Relaxed structures from a DFT study of an O vacancy near the interface of amorphous HfO2 on amorphous InGa3Zn2O8

They can include metastable forms and reference structures, such as a clean host or a free molecule. Learned potentials proposed many of the starting structures, and made any amorphous part.

A periodic cell (Ga30Hf40In10O159Zn20), relaxed in HSE06:
259
Lattice="11 0 0 0 11 0 0 0 25.96" pbc="T T T"
O 6.323 8.38 0.012
Ga 0.866 4.846 0.197
O 0.642 1.331 0.379
Ga 1.825 9.343 0.569
O 4.512 5.758 0.717
O 4.313 10.989 0.657
O 0.621 7.978 0.762
O 10.273 5.832 0.942
O 3.478 8.472 0.911
Zn 4.768 1.895 1.012
In 9.735 2.445 1.109
O 7.706 9.971 1.326
Zn 7.285 0.861 1.729
O 1.841 5.499 1.673
O 7.201 5.875 1.724
Zn 7.104 7.981 1.811
In 9.775 9.847 1.865
O 1.004 10.346 1.929
Ga 1.395 1.292 2.14
Ga 4.52 9.786 2.104
O 3.149 2.027 2.181
O 6.236 2.612 2.15
Zn 5.763 4.573 2.167
Ga 0.517 6.766 2.261
O 9.082 7.812 2.339
O 0.583 3.026 2.385
O 9.341 0.881 2.492
In 3.472 6.784 2.455
O 8.887 3.723 2.552
Ga 8.908 5.602 2.56
Zn 2.643 3.849 2.69
O 5.238 8.092 2.861
O 5.773 0.06 3.016
O 1.71 7.862 3.139
O 4.24 4.939 3.356
O 3.32 10.181 3.439
O 10.608 5.78 3.541
Zn 4.034 1.008 3.718
Zn 7.589 2.838 3.668
Ga 1.494 9.667 3.733
Ga 0.194 4.067 3.895
O 10.302 9.677 4
O 1.177 0.762 4.066
O 8.205 6.083 4.3
In 10.102 0.818 4.545
O 1.927 4.288 4.54
In 9.074 7.98 4.502
Ga 6.767 10.686 4.501
Ga 5.477 7.898 4.711
O 7.126 8.916 4.655
O 3.495 6.932 4.867
O 8.036 1.025 4.951
O 10.275 2.979 5.047
O 6.563 3.654 5.021
Ga 3.475 5.089 5.147
O 3.694 1.952 5.292
Ga 7.257 5.215 5.587
O 1.629 9.336 5.584
O 5.946 6.48 5.734
O 5.928 0.258 6.019
In 1.911 1.244 6.038
Ga 2.796 8.071 6.116
Zn 5.086 2.93 6.152
O 4.603 8.738 6.3
O 9.777 7.93 6.441
O 10.843 0.374 6.593
Zn 0.033 9.373 6.712
Ga 7.507 1.151 6.821
Ga 10.479 3.434 6.821
O 4.078 4.563 6.805
Ga 4.78 10.399 7.125
O 10.65 5.193 7.223
O 1.094 2.674 7.323
O 8.048 5.165 7.267
O 3.07 0.027 7.401
Zn 5.737 7.313 7.416
O 6.348 2.393 7.53
O 9.138 2.349 7.578
Ga 9.202 6.607 7.586
O 2.106 7.488 7.709
O 8.389 10.771 7.775
O 7.473 7.671 8.237
Ga 9.94 0.717 8.289
Zn 1.009 5.935 8.258
O 5.811 10.348 8.623
Ga 4.295 4.735 8.714
O 0.464 9.868 8.674
In 7.733 3.593 8.804
O 4.614 6.755 8.87
Ga 7.531 9.444 8.858
Ga 2.25 10.401 8.93
Zn 1.89 2.698 8.992
O 3.862 2.938 9.138
Zn 5.536 1.579 9.169
O 10.292 6.918 9.16
O 6.069 4.722 9.429
Ga 2.93 7.454 9.435
O 2.49 5.524 9.574
O 3.493 9.241 9.634
O 7.361 1.776 9.797
O 2.004 0.844 9.987
Ga 10.801 8.708 9.985
O 10.004 1.114 10.149
O 9.037 9.3 10.092
In 6.389 6.668 10.179
O 9.152 4.113 10.3
O 6.533 8.887 10.526
Ga 9.65 5.858 10.592
O 1.4 7.856 10.595
Ga 4.955 9.939 10.651
O 4.899 0.76 10.776
O 1.367 3.243 10.772
Ga 8.304 1.064 11.109
O 8.241 6.827 11.145
Zn 0.586 0.454 11.211
In 3.414 2.099 11.185
Ga 2.067 4.935 11.385
O 0.093 5.371 11.614
Ga 8.078 8.776 11.667
In 10.467 3.182 11.778
O 3.696 4.064 11.809
O 5.136 6.629 11.848
O 0.144 9.63 11.845
O 8.164 10.647 12.302
O 4.653 9.477 12.406
Ga 5.226 4.898 12.462
Ga 1.151 8.088 12.48
O 7.871 2.089 12.636
O 2.78 1.006 12.849
Zn 7.426 3.979 12.844
O 2.107 6.338 12.787
O 10.934 1.38 12.856
Zn 5.709 8.021 13.127
O 7.623 8.214 13.347
O 1.143 3.713 13.401
O 10.612 7.444 13.391
Zn 10.148 10.459 13.352
O 9.434 4.26 13.481
Zn 3.424 10.27 13.531
Hf 0.168 5.508 13.744
O 2.187 8.615 14.009
Hf 7.39 0.767 14.15
Hf 1.634 1.98 14.115
O 4.359 5.208 14.265
Zn 8.983 7.561 14.53
Hf 3.184 6.837 14.604
O 5.64 1.827 14.872
O 4.95 7.827 14.93
O 8.8 10.575 14.876
O 0.308 10.511 15.01
O 7.021 4.419 15.083
O 6.102 10.409 15.247
O 8.589 2.036 15.302
Hf 5.102 3.714 15.326
O 1.586 5.709 15.25
O 3.041 10.8 15.387
O 3.073 2.852 15.471
O 9.982 5.806 15.475
Hf 8.864 4.041 15.611
O 0.637 1.868 15.858
Hf 9.964 0.717 16.108
Hf 1.55 9.383 16.072
O 7.993 7.718 16.207
Hf 4.711 0.481 16.292
Hf 6.19 8.656 16.354
O 2.698 7.64 16.532
O 10.921 8.007 16.712
Hf 0.551 6.064 16.949
O 10.91 3.981 16.957
Hf 1.83 2.929 17.181
O 5.321 4.048 17.241
O 8.315 4.371 17.52
O 4.771 9.724 17.489
O 5.459 7.166 17.627
O 10.037 10.328 17.582
O 6.025 1.162 17.703
Hf 9.104 8.455 17.806
O 2.149 10.035 17.84
O 3.501 1.772 17.854
O 9.521 1.807 17.881
O 2.094 4.825 17.939
O 7.382 9.584 17.971
Hf 6.757 5.611 18.058
Hf 3.604 8.069 18.381
O 1.046 1.702 18.627
Hf 10.006 3.635 18.816
O 10.689 5.746 18.831
O 8.151 6.848 18.798
Hf 5.248 2.739 18.888
O 1.656 7.543 19.038
Hf 2.678 0.427 19.319
Hf 10.161 0.457 19.264
Hf 6.556 10.975 19.327
O 6.084 4.678 19.613
O 3.798 6.369 19.628
O 10.095 8.359 19.592
O 6.941 2.072 19.869
Hf 1.762 5.634 19.863
O 4.656 0.9 19.986
O 3.439 9.409 20.011
O 8.765 4.491 20.133
O 0.683 3.907 20.232
O 0.827 10.696 20.165
O 8.45 10.796 20.155
O 9.882 2.094 20.471
O 4.145 3.397 20.465
Hf 9.446 6.436 20.45
Hf 0.887 8.716 20.559
O 6.215 9.766 20.984
O 2.354 1.578 21.128
Hf 4.672 5.297 21.236
Hf 7.588 3.304 21.342
O 0.382 6.732 21.275
O 8.109 7.662 21.379
Hf 0.576 2.351 21.518
O 2.61 5.549 21.718
Hf 4.4 9.04 21.849
Hf 8.167 9.604 21.86
Hf 4.18 1.993 22.049
O 5.295 7.171 21.986
O 10.312 9.465 21.962
O 6.577 4.891 22.071
O 2.312 8.396 22.086
O 9.084 5.578 22.393
O 6.196 2.154 22.523
O 4.217 10.948 22.523
O 4.193 3.969 22.931
O 8.658 2.817 22.982
Hf 7.238 6.652 22.953
O 0.454 3.491 23.128
Hf 1.644 6.738 23.075
O 0.438 0.944 23.228
O 7.248 8.686 23.522
O 8.723 10.732 23.524
Hf 10.717 10.153 23.78
Hf 9.622 4.394 23.921
O 0.344 8.185 23.95
O 3.158 1.689 24.024
O 4.293 8.914 24.006
Hf 7.085 2.198 24.429
O 3.131 6.366 24.379
O 0.322 5.778 24.506
O 5.815 5.976 24.483
Hf 3.93 10.841 24.565
O 6.083 0.292 24.671
Hf 1.259 2.188 24.667
O 8.55 6.464 24.671
Hf 4.141 4.497 24.824
O 1.922 10.268 24.958
O 8.024 3.9 25.122
Hf 7.522 9.966 25.169
O 5.404 2.997 25.409
Hf 10.218 7.354 25.4
Hf 4.659 7.465 25.372
O 10.675 3.487 25.538
O 2.328 3.825 25.47
O 9.64 9.393 25.537
Zn 7.219 5.488 25.827
O 8.205 1.262 25.889

A periodic cell (Ga60Hf80In20O319Zn40, charge +2), relaxed in HSE06:
519
Lattice="11 11 0 -11 11 0 0 0 25.96" pbc="T T T"
O -4.736 8.411 0.002
O 6.295 8.382 0.017
Ga 0.84 4.84 0.182
Ga 0.865 15.871 0.172
O 0.618 1.341 0.395
O 0.637 12.345 0.361
Ga -9.191 9.367 0.555
Ga 1.797 9.351 0.554
O 4.51 5.749 0.726
O -6.712 10.99 0.66
O 4.284 10.988 0.662
O 4.49 16.757 0.718
O 0.504 8.069 0.843
O 0.572 19.028 0.771
O -0.733 5.835 0.941
O -7.556 8.467 0.909
O 3.44 8.462 0.907
O -0.741 16.856 0.928
Zn -6.241 12.888 1.002
Zn 4.752 12.9 0.982
In -1.269 2.447 1.1
In -1.252 13.428 1.087
O -3.29 9.951 1.31
O 7.691 9.982 1.311
O 1.824 5.513 1.658
O -3.82 5.86 1.695
Zn -3.711 11.84 1.697
Zn 7.27 11.869 1.709
O 1.817 16.507 1.67
O -3.81 16.87 1.708
Zn -3.921 7.966 1.768
Zn 7.083 7.977 1.799
In -1.218 9.806 1.831
In 9.762 9.838 1.838
O -10 10.358 1.932
O 1.036 10.375 1.935
Ga -6.502 9.768 2.083
Ga 4.496 9.78 2.099
Ga -9.613 12.295 2.139
Ga 1.4 12.292 2.118
O -4.775 13.611 2.137
O 6.205 13.627 2.133
Zn -5.274 15.571 2.09
Zn 5.695 15.594 2.06
O -7.861 13.027 2.184
O 3.149 13.024 2.182
Ga 0.495 17.777 2.247
Ga 0.508 6.769 2.266
O -1.951 18.811 2.329
O 0.587 3.038 2.398
In 3.463 6.773 2.439
O -1.974 7.778 2.351
O 0.589 14.015 2.382
O -2.113 3.728 2.548
Ga -2.11 5.613 2.532
O -1.649 11.854 2.471
O 9.329 11.873 2.473
O -2.094 14.72 2.528
Ga -2.1 16.599 2.523
In 3.447 17.772 2.45
Zn 2.611 3.849 2.688
Zn 2.62 14.845 2.687
O -5.784 8.073 2.85
O 5.223 8.081 2.853
O -5.236 11.043 2.977
O 5.766 11.057 3.001
O 1.691 18.855 3.141
O 1.714 7.849 3.155
O 4.233 4.91 3.351
O -7.68 10.16 3.447
O 4.225 15.915 3.358
O -0.41 5.789 3.548
O 3.333 10.163 3.473
O -0.41 16.782 3.531
Zn -3.423 13.854 3.602
Zn 7.528 13.887 3.611
Ga -9.514 9.659 3.717
Ga 1.495 9.664 3.716
Zn -6.979 11.992 3.696
Zn 4.038 12.01 3.704
Ga 0.17 4.073 3.902
Ga 0.169 15.061 3.871
O -0.7 9.638 3.983
O -0.709 20.655 3.984
O -9.838 11.749 4.067
O 1.168 11.747 4.08
O -2.818 6.046 4.298
O -2.814 17.059 4.282
Ga -4.249 10.644 4.45
In -1.944 7.949 4.492
Ga 6.746 10.646 4.478
In -0.907 11.791 4.503
In 10.078 11.794 4.501
In -1.94 18.958 4.478
O 1.907 4.304 4.569
O 1.899 15.265 4.554
Ga -5.542 7.871 4.687
Ga 5.469 7.859 4.7
O -3.897 8.882 4.678
O 7.103 8.878 4.662
O 3.51 6.915 4.852
O -2.97 11.957 4.924
O 3.454 17.894 4.864
O -0.724 2.936 5.036
O 8.027 11.953 4.954
O -0.756 13.96 5.016
Ga 3.49 5.068 5.129
O -4.385 14.577 5.051
O 6.606 14.551 5.112
Ga 3.459 16.053 5.148
O -7.336 12.931 5.279
O 3.693 12.919 5.304
Ga -3.762 16.188 5.548
Ga -3.789 5.185 5.551
O 1.618 9.338 5.58
O 1.619 20.332 5.578
O -5.114 6.429 5.696
O 5.912 6.429 5.727
O -5.13 11.248 5.95
O 5.901 11.208 6.01
In -9.115 12.218 6.023
In 1.91 12.199 6.024
Ga 2.798 8.076 6.061
Zn -5.906 13.869 6.089
Ga 2.762 19.04 6.091
Zn 5.063 13.889 6.184
O -6.424 8.696 6.293
O 4.603 8.686 6.345
O -1.257 18.906 6.429
O -1.256 7.884 6.454
O -0.19 0.336 6.569
O -0.195 11.317 6.602
Zn 0.011 9.325 6.688
Ga -3.552 12.117 6.735
Zn 0.017 20.328 6.678
Ga -0.554 3.351 6.808
O 4.116 4.507 6.792
Ga 7.471 12.093 6.778
Ga -0.527 14.415 6.774
O 4.073 15.53 6.826
Ga -6.258 10.37 7.067
Ga 4.768 10.366 7.136
O -0.484 5.123 7.186
O -0.425 16.165 7.237
O 1.068 2.635 7.349
O -3.077 5.18 7.278
O 1.065 13.635 7.283
O -3.038 16.175 7.27
Zn -5.337 7.243 7.384
Zn 5.7 7.244 7.424
O -7.956 11.008 7.403
O 3.055 10.982 7.413
O -4.671 13.348 7.534
O -1.899 13.339 7.529
O -1.916 2.305 7.589
Ga -1.9 6.598 7.603
O 2.111 7.422 7.64
O 6.312 13.287 7.591
Ga -1.858 17.609 7.584
O 2.077 18.476 7.7
O -2.705 10.785 7.78
O 8.315 10.754 7.814
Zn 0.969 5.908 7.977
O -3.6 7.649 8.214
O 7.437 7.629 8.22
Ga 9.929 11.627 8.23
Ga -1.127 11.703 8.209
Zn 0.958 16.934 8.216
O -5.23 10.375 8.573
In -3.353 3.588 8.675
Ga 4.34 4.636 8.67
O 0.483 9.69 8.657
O 5.774 10.326 8.661
In -3.236 14.588 8.697
O 0.421 20.819 8.662
Ga -3.532 9.42 8.832
Ga 4.214 15.674 8.753
O 4.599 6.591 8.914
O -6.429 6.706 8.876
Ga 7.467 9.383 8.856
Ga -8.778 10.335 8.914
Ga 2.221 10.322 8.916
Zn 1.904 2.596 9.002
Zn 1.826 13.639 8.965
Zn -5.541 12.457 9.073
O 3.792 13.869 9.148
O -0.79 6.799 9.188
Zn 5.45 12.544 9.222
O -7.14 13.922 9.216
O -0.756 17.923 9.157
O 2.351 5.458 9.403
Ga 2.874 7.365 9.377
Ga 2.884 18.421 9.431
O 2.426 16.48 9.542
O 3.436 9.127 9.632
O -4.92 15.555 9.636
O 5.988 15.651 9.552
O -7.525 9.205 9.665
Ga -0.262 8.576 9.937
O 1.902 11.768 9.95
O -1.997 9.244 10.042
O -9.033 11.782 9.968
O -3.818 12.98 9.986
Ga -0.261 19.682 9.992
O 8.955 9.317 10.109
O 9.944 12.002 10.064
O -1.129 12.053 10.055
O 7.156 13.026 10.13
In -4.682 6.663 10.165
O -1.865 15.105 10.239
In 6.368 6.566 10.254
O -2.2 4.114 10.398
O 6.445 8.752 10.502
O -4.505 8.889 10.493
Ga -1.503 5.783 10.636
O 1.329 7.677 10.646
Ga -1.381 16.842 10.586
O 1.37 18.827 10.58
Ga -6.085 9.912 10.707
Ga 4.902 9.853 10.666
O 1.25 14.168 10.727
O -6.123 11.738 10.756
O 4.756 11.673 10.774
O 1.524 3.158 10.855
Ga 1.616 4.97 11.025
Ga 8.331 11.933 11.016
O -2.854 6.833 11.139
Zn 0.447 11.417 11.127
Ga -2.728 12.024 11.091
O -2.78 17.81 11.141
Zn -10.461 11.392 11.169
In 3.261 13.002 11.209
In -7.654 13.012 11.281
Ga 1.931 15.87 11.336
Zn -4.678 14.074 11.442
Ga -2.943 8.767 11.64
Zn 7.266 14.474 11.587
O 0.064 16.36 11.614
O -0.11 5.134 11.657
Ga 7.995 8.777 11.659
O 3.571 15.021 11.7
O 0.05 9.599 11.825
In -0.638 14.202 11.792
O 0.054 20.551 11.821
O -5.878 6.686 11.877
O 5.231 6.493 11.978
O 7.749 10.669 12.222
O -6.395 14.487 12.21
In -0.688 3.026 12.274
O -2.883 10.626 12.261
O 4.608 9.34 12.396
O 2.37 5.789 12.5
Ga 1.069 8.157 12.456
O -6.239 9.494 12.477
O 8.377 13.08 12.533
Ga 4.764 16.062 12.534
Ga 1.137 19.012 12.469
Ga 4.154 5.207 12.589
O -3.386 13.097 12.55
O -0.219 12.353 12.745
O -8.236 11.834 12.845
O 2.135 17.298 12.786
O 0.014 1.176 12.872
O 2.677 11.869 12.864
O 6.248 15.11 13.015
Zn -5.201 8.029 13.201
Zn 5.766 7.993 13.192
O -0.268 7.241 13.32
O -3.276 8.192 13.348
O 7.668 8.217 13.349
Zn 10.245 10.337 13.422
Zn -0.903 10.478 13.357
O 1.224 14.642 13.359
O -0.367 18.383 13.407
O 1.131 3.456 13.582
Zn -7.547 10.16 13.6
Zn 3.481 10.213 13.57
O -1.386 15.157 13.55
O -1.373 4.262 13.828
Hf 0.21 16.443 13.78
Hf 0.338 5.364 13.869
O 2.212 8.465 13.883
O 2.151 19.619 13.995
Hf -3.695 11.784 14.136
Hf 7.397 11.793 14.114
Hf 1.469 12.855 14.1
Hf -9.344 12.632 14.281
O 4.228 5.337 14.435
O 4.26 16.21 14.367
Zn -1.992 7.389 14.532
Zn -2.036 18.476 14.548
O 5.706 13.017 14.75
Hf 3.145 17.909 14.684
O -2.185 10.646 14.828
O 8.845 10.644 14.787
Hf 3.273 7.072 14.892
O -6.045 7.828 14.945
O 0.439 10.725 14.946
O -5.394 12.819 14.877
O -4.139 15.522 14.88
O 5.02 7.994 14.993
O -10.596 10.677 14.988
Hf 5.689 15.01 15.071
O -4.923 10.427 15.243
O 1.679 5.809 15.328
O 6.079 10.621 15.29
O -2.566 13.071 15.292
O 8.517 13.134 15.341
Hf -5.932 14.714 15.281
O 1.594 16.694 15.293
O -8.024 10.878 15.398
Hf -2.339 15.098 15.39
O 3.233 10.538 15.471
O 2.976 13.381 15.481
O -7.911 13.752 15.488
O -1.071 16.818 15.454
O -3.724 5.067 15.643
O -0.905 5.928 15.585
Hf -1.929 4.106 15.819
O 0.428 13.054 15.82
O 0.588 1.907 15.998
Hf -1.126 11.828 16.108
Hf 9.926 11.792 16.144
Hf 4.536 11.961 16.115
O -2.96 7.859 16.177
Hf 1.483 9.532 16.213
O -3.075 18.824 16.189
Hf 1.456 20.433 16.192
Hf -6.315 11.535 16.319
Hf -4.796 8.698 16.39
Hf 6.184 8.891 16.477
O 2.687 18.748 16.541
O 2.731 7.822 16.657
O -0.016 8.099 16.746
O -0.1 19.017 16.651
O -0.058 4.051 16.987
O -0.091 15.052 17.008
Hf 0.498 17.048 16.955
Hf 0.616 6.165 17.061
O 5.371 14.954 17.059
Hf 1.867 2.983 17.21
Hf 1.768 13.958 17.152
O -5.675 15.037 17.181
O -2.728 15.439 17.384
O -6.241 9.762 17.491
O 10.196 10.329 17.511
O -0.907 10.396 17.537
O -5.514 7.189 17.615
O 5.44 7.192 17.577
O 5.87 12.193 17.62
O -2.558 4.242 17.741
O -4.974 12.195 17.699
Hf -1.893 8.508 17.814
Hf -1.88 19.481 17.751
O -1.471 1.761 17.925
Hf -4.157 5.581 17.853
O 7.524 9.757 17.879
O -8.878 10.108 17.882
O 2.072 10.237 17.881
O -7.479 12.792 17.869
O -1.588 12.851 17.869
O 3.431 12.89 17.915
O 2.083 15.86 17.934
O 2.138 4.871 17.99
O -3.61 9.63 17.987
O 4.944 9.703 17.965
Hf -4.246 16.673 18.017
Hf -7.372 8.098 18.402
Hf 3.675 8.091 18.516
O 0.955 12.784 18.608
O 1.105 1.857 18.702
O -2.774 6.816 18.706
Hf 5.232 13.823 18.812
Hf -1.08 14.694 18.756
O -0.348 16.835 18.824
O -2.862 17.932 18.764
Hf -0.92 3.594 18.913
O -0.263 5.731 18.892
Hf -5.743 13.795 18.882
O 1.652 7.546 19.023
O 1.654 18.594 19.031
Hf 6.376 10.95 19.241
Hf -0.865 11.523 19.248
Hf -4.445 11.031 19.338
Hf 10.047 11.358 19.303
Hf -8.317 11.496 19.347
Hf 2.632 11.535 19.378
O 6.093 15.712 19.461
O -0.884 8.389 19.586
O -4.986 15.753 19.551
O 3.791 17.408 19.6
O -0.915 19.47 19.559
O 3.817 6.444 19.706
O 6.878 13.071 19.795
Hf 1.733 16.671 19.849
Hf 1.759 5.646 19.933
O -4.052 13.128 19.861
O -7.565 9.447 20.015
O -6.323 11.942 19.996
O 4.589 11.943 20.011
O 3.237 9.451 20.099
O 8.321 10.801 20.145
O -2.324 15.582 20.052
O -10.205 10.767 20.18
O -2.545 10.834 20.157
O 0.766 10.784 20.207
O 0.599 14.979 20.228
O 0.719 3.922 20.347
O -2.126 4.467 20.277
O 4.167 14.448 20.438
Hf -1.578 17.489 20.434
O -1.09 2.031 20.461
Hf -1.55 6.46 20.46
O -1.212 13.178 20.454
O -6.861 14.418 20.468
Hf 0.889 19.767 20.544
Hf 0.925 8.773 20.561
O 6.113 9.747 20.951
O -4.788 9.79 20.954
O 2.3 12.696 21.136
O -8.598 12.545 21.172
Hf 4.682 16.338 21.168
Hf 4.694 5.303 21.252
O 0.393 6.768 21.282
O -2.924 7.676 21.337
Hf -3.338 14.306 21.344
Hf 7.523 14.291 21.273
O 0.36 17.799 21.256
O -2.924 18.689 21.37
Hf 0.603 2.273 21.504
Hf 0.499 13.421 21.515
O 2.602 16.595 21.687
O 2.628 5.575 21.763
Hf -6.589 9.068 21.849
Hf -2.835 9.614 21.836
Hf 8.07 9.634 21.84
Hf 4.343 9.055 21.89
O -0.764 20.512 21.927
O -4.415 4.93 21.985
O -5.724 7.198 21.973
O 5.278 7.181 22.025
O -0.685 9.45 21.974
Hf 4.161 13.033 22.019
O -4.401 15.896 22.039
O 2.281 8.415 22.147
Hf -6.775 13.011 22.054
O 2.298 19.441 22.078
O -1.916 16.575 22.354
O -1.902 5.696 22.491
O -6.727 10.972 22.538
O 4.168 10.974 22.523
O -4.755 13.172 22.517
O 6.17 13.166 22.508
O -2.359 2.806 22.898
O -6.778 14.973 22.938
O 4.188 15 22.892
Hf -3.787 17.663 22.937
Hf -3.782 6.688 22.952
O -2.295 13.822 22.997
Hf 1.636 17.776 23.049
O 0.469 3.436 23.12
Hf 1.618 6.752 23.098
O 0.453 14.544 23.126
O 0.428 0.926 23.23
O 0.406 11.981 23.218
O -3.83 8.734 23.464
O 7.191 8.697 23.518
O -2.291 10.736 23.507
O 8.649 10.76 23.509
Hf -0.359 21.166 23.744
Hf -1.337 4.322 23.826
Hf -0.289 10.17 23.777
Hf -1.384 15.434 23.922
O 0.317 19.222 23.927
O 0.354 8.202 23.996
O -6.744 8.922 24.002
O 4.272 8.941 24.023
O -7.831 12.703 24.028
O 3.15 12.729 24.031
O 3.103 6.367 24.414
Hf -3.903 13.211 24.434
Hf 7.079 13.221 24.398
O 3.1 17.374 24.372
O 0.286 5.774 24.5
O -5.221 5.981 24.462
O 5.795 5.982 24.479
O 0.315 16.816 24.497
Hf -7.067 10.852 24.567
Hf 3.905 10.879 24.565
Hf 1.244 13.214 24.648
O -2.456 17.481 24.642
Hf 1.267 2.161 24.673
O -2.565 6.691 24.741
O -4.91 11.314 24.703
O 6.055 11.321 24.679
Hf 4.125 4.492 24.826
Hf 4.129 15.503 24.78
O -2.977 3.96 25.009
O -9.075 10.314 24.966
O 1.902 10.29 24.953
Hf -3.488 9.95 25.142
O -2.992 14.929 25.103
Hf 7.476 9.968 25.157
Hf -0.813 7.354 25.396
Hf -6.378 7.469 25.356
Hf 4.634 7.47 25.36
O -5.599 14.009 25.418
O 5.406 14.022 25.396
Hf -0.798 18.379 25.381
O -0.343 3.482 25.518
O 2.31 3.818 25.472
O -1.373 9.426 25.519
O -0.331 14.514 25.531
O 2.319 14.847 25.46
O -1.408 20.406 25.51
Zn -3.772 5.514 25.788
Zn -3.794 16.512 25.808
O -2.778 12.29 25.893
O 8.187 12.322 25.887
